Relaxed surfaces of CrPd6Te2 (I-4m2)

Miller indices refer to the conventional cell with roughly a = 4.0 Å, c = 21.3 Å. A slab's termination, or an adsorbate's site, needn't be the most stable one. Unless it was free, the lattice is the bulk crystal's, which may come from another functional.

A (001) slab (4 Cr, 24 Pd and 8 Te atoms, net moment 0.1 μB), relaxed in r2SCAN:
36
Lattice="5.7108 0 0 0 11.4125 0 0 0 24.8536" pbc="T T F"
Pd 2.678 5.704 8.636
Pd 5.533 8.569 8.62
Te 5.533 5.81 8.715
Te 2.678 8.466 8.707
Te 2.676 2.917 8.816
Te 5.535 11.328 8.801
Pd 1.247 1.406 10.477
Pd 4.108 1.406 10.479
Pd 1.208 4.257 10.56
Pd 4.144 4.256 10.559
Pd 1.253 7.151 10.65
Pd 1.289 10.001 10.589
Pd 4.07 10.001 10.588
Pd 4.102 7.151 10.651
Pd 2.678 2.792 12.36
Cr 5.533 2.809 12.375
Cr 2.677 5.701 12.421
Pd 5.532 5.701 12.421
Cr 2.679 11.407 12.421
Pd 5.535 11.407 12.421
Pd 2.678 8.61 12.483
Cr 5.533 8.593 12.467
Pd 1.253 4.251 14.193
Pd 4.102 4.251 14.192
Pd 1.289 1.402 14.254
Pd 4.07 1.401 14.255
Pd 1.208 7.145 14.282
Pd 4.144 7.146 14.283
Pd 1.247 9.996 14.365
Pd 4.108 9.996 14.364
Te 5.535 0.074 16.042
Te 2.676 8.485 16.027
Te 2.678 2.936 16.136
Te 5.533 5.592 16.128
Pd 5.533 2.833 16.223
Pd 2.678 5.698 16.207

A (001) slab (2 Cr, 12 Pd and 4 Te atoms), relaxed in r2SCAN with the first 8 atoms held:
18
Lattice="5.7063 0 0 0 5.7108 0 0 0 23.1726" pbc="T T F"
Pd 1.427 1.428 10.539
Pd 4.28 1.428 10.548
Pd 1.427 4.283 10.548
Pd 4.28 4.283 10.539
Pd 0 0 12.427
Cr 2.853 0 12.427
Cr 0 2.855 12.427
Pd 2.853 2.855 12.427
Te 0 0 8.617
Pd 2.853 0 8.552
Pd 0 2.855 8.552
Te 2.853 2.855 8.617
Pd 1.427 1.428 14.293
Pd 4.28 1.428 14.292
Pd 1.427 4.283 14.292
Pd 4.28 4.283 14.293
Te 0 0 15.968
Te 2.853 2.855 15.968
